Relaxed crystal structures

Er2MgSi2 (P4/mbm), relaxed in r2SCAN:
{"group": "P4/mbm", "cell": {"a": 7.098, "c": 4.164}, "sites": [["Er", "4g", 0.1783, 0.6783, 0], ["Mg", "2b", 0, 0, 0.5], ["Si", "4h", 0.3816, 0.8816, 0.5]]}

Pm2YSi2 (P4/mbm), relaxed in r2SCAN:
{"group": "P4/mbm", "cell": {"a": 7.6, "c": 4.368}, "sites": [["Pm", "4g", 0.1762, 0.6762, 0], ["Y", "2b", 0, 0, 0.5], ["Si", "4h", 0.3855, 0.8855, 0.5]]}

Er2MgGa2 (P4/mbm), relaxed in r2SCAN:
{"group": "P4/mbm", "cell": {"a": 7.309, "c": 4.205}, "sites": [["Er", "4g", 0.1731, 0.6731, 0], ["Mg", "2b", 0, 0, 0.5], ["Ga", "4h", 0.3759, 0.8759, 0.5]]}
